Relaxed structures from a DFT study of AlMe2Cl adsorbed on bare β-Ga2O3(010)

They can include metastable forms and reference structures, such as a clean host or a free molecule. Learned potentials proposed many of the starting structures, and made any amorphous part.

A slab (AlC2ClGa48H6O72), relaxed in r2SCAN+rVV10 with the first 40 atoms held:
130
Lattice="11.595 0 0 -2.9132 11.8541 0 0 0 29" pbc="T T F"
O 1.456 0.069 5.014
O 7.253 0.069 5.014
O 1.499 3.641 5.036
O 7.296 3.641 5.036
O 4.134 3.983 5
O 9.931 3.983 5
O -1.263 7.878 5.001
O 4.535 7.878 5.001
O 1.372 8.219 5.035
O 7.17 8.219 5.035
O 1.415 11.791 5.014
O 7.213 11.791 5.014
Ga 1.415 1.8 5.404
Ga 7.213 1.8 5.404
Ga -0.049 4.481 5.366
Ga 5.748 4.481 5.366
Ga 2.92 7.38 5.366
Ga 8.718 7.38 5.366
Ga 1.456 10.06 5.404
Ga 7.253 10.06 5.404
Ga 4.34 0.983 6.488
Ga 10.137 0.983 6.488
Ga 3.006 4.064 6.47
Ga 8.803 4.064 6.47
Ga -0.135 7.796 6.471
Ga 5.663 7.796 6.471
Ga -1.469 10.877 6.488
Ga 4.329 10.877 6.488
O 0.099 5.854 6.574
O 5.896 5.854 6.574
O 2.772 6.006 6.574
O 8.57 6.006 6.574
O 0.068 2.008 6.723
O 5.866 2.008 6.723
O 2.818 2.07 6.684
O 8.616 2.07 6.684
O 0.053 9.79 6.684
O 5.85 9.79 6.684
O 2.803 9.852 6.723
O 8.6 9.852 6.723
O 1.484 0.016 8.074
O 4.292 0.02 8.097
O 1.56 3.905 8.131
O 7.361 3.888 8.145
O 4.192 4.087 8.057
O 9.969 4.093 8.084
O -1.297 7.768 8.081
O 4.479 7.762 8.062
O 1.309 7.97 8.143
O 7.097 7.956 8.114
O 7.18 11.844 8.072
O 4.37 11.851 8.095
Ga 1.324 1.927 8.242
Ga -0.006 4.936 8.213
Ga 5.817 4.929 8.202
Ga 2.853 6.93 8.198
Ga 8.669 6.94 8.181
Ga 7.328 9.934 8.232
Ga 1.534 9.952 8.242
Ga 7.129 1.915 8.25
Ga 3.024 4.05 9.543
Ga -1.455 10.811 9.55
Ga 10.109 1.042 9.55
Ga 4.325 1.068 9.586
O 8.562 2.064 9.643
Ga 8.794 4.024 9.611
Ga -0.124 7.841 9.604
Ga 5.648 7.802 9.553
O 0.104 9.797 9.628
O 5.885 9.76 9.642
Ga 4.336 10.815 9.59
O 0.108 1.929 9.71
O 5.951 1.911 9.747
O 2.763 2.112 9.661
O 2.812 5.939 9.729
O 5.844 5.899 9.745
O 8.625 5.94 9.701
O 8.551 9.903 9.693
O 2.71 9.969 9.739
O 0.03 5.93 9.755
O 1.55 0 11.08
O 10.036 3.942 11.112
O 4.247 3.956 11.102
O -1.369 7.946 11.13
O 4.389 7.916 11.086
O 7.14 7.988 11.12
O 7.095 11.823 11.067
O 4.247 0.146 11.194
O 1.429 3.86 11.2
Ga 8.687 6.958 11.235
O 1.302 7.978 11.221
O 4.405 11.734 11.203
Ga 1.273 1.89 11.297
O 7.382 3.862 11.265
Ga -0.061 4.974 11.349
Ga 2.847 6.926 11.335
Ga 7.361 9.942 11.27
Ga 1.534 10.068 11.321
Ga 7.127 1.826 11.353
Ga 5.833 4.91 11.36
Ga 10.165 1.156 12.424
Ga 4.357 1.488 12.432
Ga 2.893 4.138 12.404
Ga 5.732 7.715 12.408
Ga 4.286 10.374 12.424
Ga -1.542 10.627 12.415
Ga -0.075 7.917 12.545
O 8.617 2.002 12.613
Ga 8.853 3.95 12.59
O 0.047 9.845 12.552
O 8.635 5.927 12.729
O 0.199 1.634 12.803
O 5.97 1.975 12.808
O 2.8 2.306 12.778
O 2.7 5.862 12.796
O 5.747 5.99 12.815
O 5.837 9.545 12.771
O 2.67 9.891 12.788
O 8.459 10.044 12.768
O -0.299 6.021 12.871
H 10.76 3.051 13.924
Al 9.809 6.012 14.073
C 10.006 3.749 14.299
Cl -0.762 8.091 14.712
H -0.97 4.401 14.939
H 9.348 3.243 15.006
C 8.777 6.082 15.74
H 8.022 5.291 15.785
H 8.249 7.038 15.806
H 9.391 6.002 16.642

A slab (AlC2ClGa48H6O72), relaxed in r2SCAN+rVV10 with the first 40 atoms held:
130
Lattice="11.595 0 0 -2.9132 11.8541 0 0 0 29" pbc="T T F"
O 1.456 0.069 5.014
O 7.253 0.069 5.014
O 1.499 3.641 5.036
O 7.296 3.641 5.036
O 4.134 3.983 5
O 9.931 3.983 5
O -1.263 7.878 5.001
O 4.535 7.878 5.001
O 1.372 8.219 5.035
O 7.17 8.219 5.035
O 1.415 11.791 5.014
O 7.213 11.791 5.014
Ga 1.415 1.8 5.404
Ga 7.213 1.8 5.404
Ga -0.049 4.481 5.366
Ga 5.748 4.481 5.366
Ga 2.92 7.38 5.366
Ga 8.718 7.38 5.366
Ga 1.456 10.06 5.404
Ga 7.253 10.06 5.404
Ga 4.34 0.983 6.488
Ga 10.137 0.983 6.488
Ga 3.006 4.064 6.47
Ga 8.803 4.064 6.47
Ga -0.135 7.796 6.471
Ga 5.663 7.796 6.471
Ga -1.469 10.877 6.488
Ga 4.329 10.877 6.488
O 0.099 5.854 6.574
O 5.896 5.854 6.574
O 2.772 6.006 6.574
O 8.57 6.006 6.574
O 0.068 2.008 6.723
O 5.866 2.008 6.723
O 2.818 2.07 6.684
O 8.616 2.07 6.684
O 0.053 9.79 6.684
O 5.85 9.79 6.684
O 2.803 9.852 6.723
O 8.6 9.852 6.723
O 1.491 0.004 8.086
O 4.292 -0.001 8.088
O 10.096 0.003 8.089
O 1.566 3.888 8.118
O 7.355 3.881 8.126
O 4.188 4.076 8.061
O 9.974 4.075 8.064
O -1.296 7.779 8.092
O 4.49 7.788 8.059
O 7.115 7.979 8.127
O 4.374 11.846 8.094
Ga 1.335 1.915 8.238
Ga 7.126 1.902 8.244
Ga 0.004 4.915 8.176
Ga 5.806 4.926 8.196
Ga 2.868 6.942 8.191
Ga 8.673 6.941 8.196
O 1.313 7.976 8.151
Ga 7.346 9.95 8.249
Ga 1.541 9.943 8.252
Ga 4.329 1.02 9.591
Ga 10.125 1.031 9.587
O 2.778 2.063 9.65
Ga 3.016 4.033 9.558
Ga 8.775 4.025 9.556
Ga -0.124 7.828 9.618
Ga 5.674 7.835 9.55
Ga -1.445 10.841 9.59
Ga 4.34 10.832 9.604
O 0.137 1.907 9.72
O 5.945 1.872 9.735
O 8.56 2.052 9.656
O 0.044 5.911 9.7
O 2.839 5.941 9.707
O 5.845 5.93 9.713
O 8.642 5.937 9.712
O 0.097 9.792 9.669
O 5.907 9.803 9.667
O 8.54 9.975 9.74
O 2.718 9.98 9.752
O 1.549 3.856 11.093
O 4.266 3.935 11.091
O 7.312 3.864 11.125
O 10.03 3.889 11.07
O 4.42 7.941 11.071
O 7.179 8.005 11.126
O 4.238 0.096 11.207
O 10.045 0.084 11.2
Ga -0.014 4.849 11.204
O -1.334 7.862 11.186
O 1.331 7.967 11.209
O -1.374 11.828 11.178
O 4.448 11.775 11.216
Ga 1.339 1.882 11.303
Ga 7.123 1.861 11.327
Ga 5.794 4.954 11.317
Ga 2.887 6.928 11.301
Ga 8.688 6.904 11.317
Ga 7.359 9.996 11.33
Ga 1.534 10.01 11.352
Ga 4.385 1.452 12.425
Ga 10.184 1.451 12.407
Ga 2.927 4.137 12.424
Ga 8.707 4.111 12.431
Ga 5.764 7.733 12.393
Ga 4.302 10.412 12.434
Ga -1.507 10.499 12.431
Ga -0.03 7.771 12.567
O 2.833 2.285 12.745
O 8.617 2.255 12.734
O 0.015 5.85 12.722
O 0.062 9.71 12.654
O 5.997 1.947 12.799
O 0.187 2.015 12.764
O 2.863 5.879 12.766
O 8.686 5.853 12.777
O 5.803 6.005 12.789
O 5.853 9.572 12.758
O 2.694 9.91 12.803
O 8.485 9.978 12.805
Al -0.012 5.341 14.458
H 9.724 3.504 14.619
H 1.83 3.58 14.663
Cl -0.128 7.635 14.889
C 9.947 4.466 15.105
H 9.052 5.089 15.069
H 2.52 5.178 15.081
C 1.634 4.545 15.155
H 10.102 4.176 16.151
H 1.506 4.276 16.21

A slab (AlC2ClGa48H6O72), relaxed in r2SCAN+rVV10 with the first 40 atoms held:
130
Lattice="11.595 0 0 -2.9132 11.8541 0 0 0 29" pbc="T T F"
O 1.456 0.069 5.014
O 7.253 0.069 5.014
O 1.499 3.641 5.036
O 7.296 3.641 5.036
O 4.134 3.983 5
O 9.931 3.983 5
O -1.263 7.878 5.001
O 4.535 7.878 5.001
O 1.372 8.219 5.035
O 7.17 8.219 5.035
O 1.415 11.791 5.014
O 7.213 11.791 5.014
Ga 1.415 1.8 5.404
Ga 7.213 1.8 5.404
Ga -0.049 4.481 5.366
Ga 5.748 4.481 5.366
Ga 2.92 7.38 5.366
Ga 8.718 7.38 5.366
Ga 1.456 10.06 5.404
Ga 7.253 10.06 5.404
Ga 4.34 0.983 6.488
Ga 10.137 0.983 6.488
Ga 3.006 4.064 6.47
Ga 8.803 4.064 6.47
Ga -0.135 7.796 6.471
Ga 5.663 7.796 6.471
Ga -1.469 10.877 6.488
Ga 4.329 10.877 6.488
O 0.099 5.854 6.574
O 5.896 5.854 6.574
O 2.772 6.006 6.574
O 8.57 6.006 6.574
O 0.068 2.008 6.723
O 5.866 2.008 6.723
O 2.818 2.07 6.684
O 8.616 2.07 6.684
O 0.053 9.79 6.684
O 5.85 9.79 6.684
O 2.803 9.852 6.723
O 8.6 9.852 6.723
O 9.986 4.073 8.04
O 4.276 0.03 8.105
O 7.285 0 8.088
O 10.09 0.019 8.117
O 1.576 3.873 8.134
O 7.362 3.872 8.118
O 4.198 4.058 8.07
O -1.291 7.787 8.051
O 4.49 7.771 8.069
O 1.346 7.995 8.134
O 7.111 7.976 8.115
O -1.426 11.847 8.105
Ga 1.329 1.893 8.19
Ga 0.009 4.907 8.184
Ga 5.82 4.923 8.196
Ga 2.874 6.918 8.207
Ga 8.677 6.955 8.186
Ga 7.336 9.967 8.246
Ga 7.117 1.904 8.254
Ga 1.551 9.972 8.257
Ga 8.815 4.028 9.537
Ga -0.094 7.846 9.535
Ga 5.699 7.833 9.547
Ga 4.335 1.009 9.639
O 0.062 1.925 9.629
Ga 3.023 4.012 9.552
O 5.908 9.798 9.642
Ga -1.444 10.822 9.629
Ga 4.37 10.852 9.608
Ga 10.075 0.971 9.691
O 8.56 2.044 9.668
O 2.741 2.059 9.691
O 0.135 5.936 9.669
O 2.886 5.911 9.741
O 5.81 5.902 9.728
O 8.624 5.931 9.678
O 0.118 9.826 9.662
O 8.547 9.959 9.714
O 5.953 1.856 9.763
O 2.706 10.096 9.773
O 10.128 3.998 10.994
O -1.345 7.853 11.018
Ga 1.172 1.874 11.091
O 7.372 3.869 11.083
O 1.393 8.031 11.078
O 4.452 7.98 11.071
O 7.198 7.972 11.101
O 1.531 3.831 11.206
O 4.278 3.821 11.161
O -1.371 11.848 11.203
O 4.521 11.771 11.234
O 10.159 0.039 11.292
O 4.195 0.208 11.328
Ga 7.245 1.865 11.345
Ga 5.842 4.899 11.317
Ga 0.023 5.019 11.284
Ga 8.716 6.873 11.299
Ga 2.913 6.993 11.292
Ga 1.565 10.046 11.381
Ga 7.481 9.954 11.353
Ga 4.445 1.658 12.429
Ga 8.825 4.086 12.354
Ga 2.951 4.275 12.417
Ga 5.804 7.702 12.382
Ga -0.031 7.774 12.353
Ga 4.384 10.374 12.421
O 8.777 2.271 12.624
Ga -1.403 10.649 12.643
O 0.092 9.602 12.668
O 8.662 9.804 12.744
O 0.281 1.876 12.77
O 6.088 2.039 12.801
O 8.716 5.816 12.767
O 0.075 6.04 12.774
O 2.913 5.987 12.793
O 5.796 5.969 12.769
O 5.925 9.528 12.784
O 2.754 9.926 12.794
Ga 10.128 1.015 12.913
O 2.974 2.536 13.197
Al 1.451 2.073 14.076
C 9.908 0.133 14.631
H 7.438 10.994 14.621
Cl -0.897 11.822 14.623
H 8.842 0.056 14.859
H 0.926 4.299 15.139
H 10.361 0.735 15.421
C 1.03 3.276 15.52
H 0.084 3.025 16.007
H 1.802 3.293 16.293
